Relaxed structures: LaSi on Cd2SeTe(001)

The contact is strained to fit the semiconductor's face, in one or more orientations, and the learned potential PET-MAD chose the terminations. DFT then relaxed each cell, with the semiconductor's middle held.

A periodic cell with two interfaces (Cd32La31Se21Si24Te17), relaxed in r2SCAN:
125
Lattice="4.5002 4.5008 0 -9.0005 9.0015 0 5.0002 -2.4535 46.9919" pbc="T T T"
Cd -2.25 2.25 0
Cd 2.25 2.25 0
Cd -6.75 6.751 0
Cd -2.25 6.751 0
Te 0 2.25 1.693
Te -4.5 6.751 1.693
Te 0 6.751 1.693
Te -4.5 11.252 1.693
Cd 0 4.501 3.385
Cd 4.5 4.501 3.385
Cd -4.5 9.001 3.385
Cd 0 9.002 3.385
Se -2.25 4.501 4.854
Se 2.25 4.501 4.854
Se -6.75 9.001 4.854
Se -2.25 9.001 4.854
Cd 2.25 2.25 6.324
Cd -2.25 6.751 6.324
Cd 2.25 6.751 6.324
Cd -2.25 11.252 6.324
Te 0.018 2.128 8.015
Te -0.059 6.558 8.002
Te -4.449 6.951 8.049
Te -4.488 11.445 8.02
Cd 0.014 8.987 9.34
Cd -4.131 9.259 9.706
Cd -0.228 4.327 9.777
Cd 4.543 4.536 10.167
Se -2.53 3.38 10.835
Se -1.862 9.969 11.091
Se 1.12 4.093 12.142
Se -5.366 9.77 12.09
Se -2.007 6.661 12.355
La 3.318 6.237 12.843
La -2.804 12.176 12.82
La 0.32 9.131 12.927
La -3.326 8.617 14.026
La 2.624 2.578 14.229
La -0.341 5.473 14.382
Si 4.875 4.782 15.211
Si -1.161 10.813 15.23
Si 1.845 7.707 15.26
Si -3.64 11.291 15.796
Si 2.451 5.291 15.852
Si -0.607 8.306 15.871
La 0.08 2.982 17.028
La -2.966 5.997 17.022
La -5.913 8.96 16.997
La 3.871 3.736 18.196
La 0.842 6.754 18.224
La -2.177 9.758 18.175
Si 1.634 1.534 19.362
Si -1.379 4.54 19.363
Si -4.398 7.514 19.355
Si 4.118 1.044 19.911
Si 1.14 4.021 19.91
Si -1.884 7.031 19.909
La 6.412 3.319 21.066
La 3.412 6.33 21.056
La 0.405 9.318 21.065
La 2.666 2.57 22.287
La -0.335 5.567 22.273
La -3.349 8.58 22.276
Si 4.884 4.794 23.429
Si 1.874 7.788 23.432
Si -1.118 10.796 23.43
Si 5.385 2.289 23.981
Si 2.38 5.294 23.971
Si -0.635 8.28 23.978
La 3.116 0.007 25.138
La 0.086 3.014 25.145
La -2.905 6 25.164
La 3.791 3.738 26.298
La 0.786 6.723 26.305
La -2.157 9.701 26.319
Si 1.677 1.559 27.479
Si -1.337 4.582 27.519
Si -4.335 7.569 27.521
Si 1.093 4.014 28.146
Si 4.091 0.987 28.157
Si -1.873 7.059 28.181
La 6.339 3.239 28.924
La 3.367 6.273 28.998
La 0.402 9.3 29.14
La 2.5 2.411 30.496
La -0.436 5.437 30.608
La -3.516 8.451 30.562
Se 4.795 4.665 31.064
Se 1.812 7.615 31.072
Se -1.316 10.71 31.144
Se 1.034 3.847 32.632
Te -2.146 6.823 32.923
La 6.242 3.269 33.128
Te 3.981 1.063 33.18
Cd -1.207 4.366 34.168
Cd 0.047 10.486 34.585
Cd 2.64 4.021 34.724
Te 0.824 7.88 35.095
Cd 4.018 -0.526 35.641
Te 5.132 4.03 36.093
Te 0.484 4.184 36.464
Cd 4.985 1.475 37.619
Cd 0.581 6.793 37.653
Cd 0.504 1.799 37.887
Cd -3.997 7.461 38.025
Se 7.234 2.036 39.147
Se -1.734 6.611 39.106
Se 2.8 2.013 39.218
Se 2.722 6.543 39.244
Cd 2.75 -0.203 40.668
Cd -1.75 4.298 40.668
Cd 2.75 4.298 40.668
Cd -1.75 8.798 40.668
Te 5 -0.203 42.361
Te 0.5 4.298 42.361
Te 5 4.298 42.361
Te 0.5 8.798 42.361
Cd 0.5 2.047 44.052
Cd 5 2.047 44.052
Cd -4 6.548 44.052
Cd 0.5 6.548 44.052
Se 2.75 2.047 45.522
Se 7.25 2.047 45.522
Se -1.75 6.548 45.522
Se 2.75 6.548 45.522
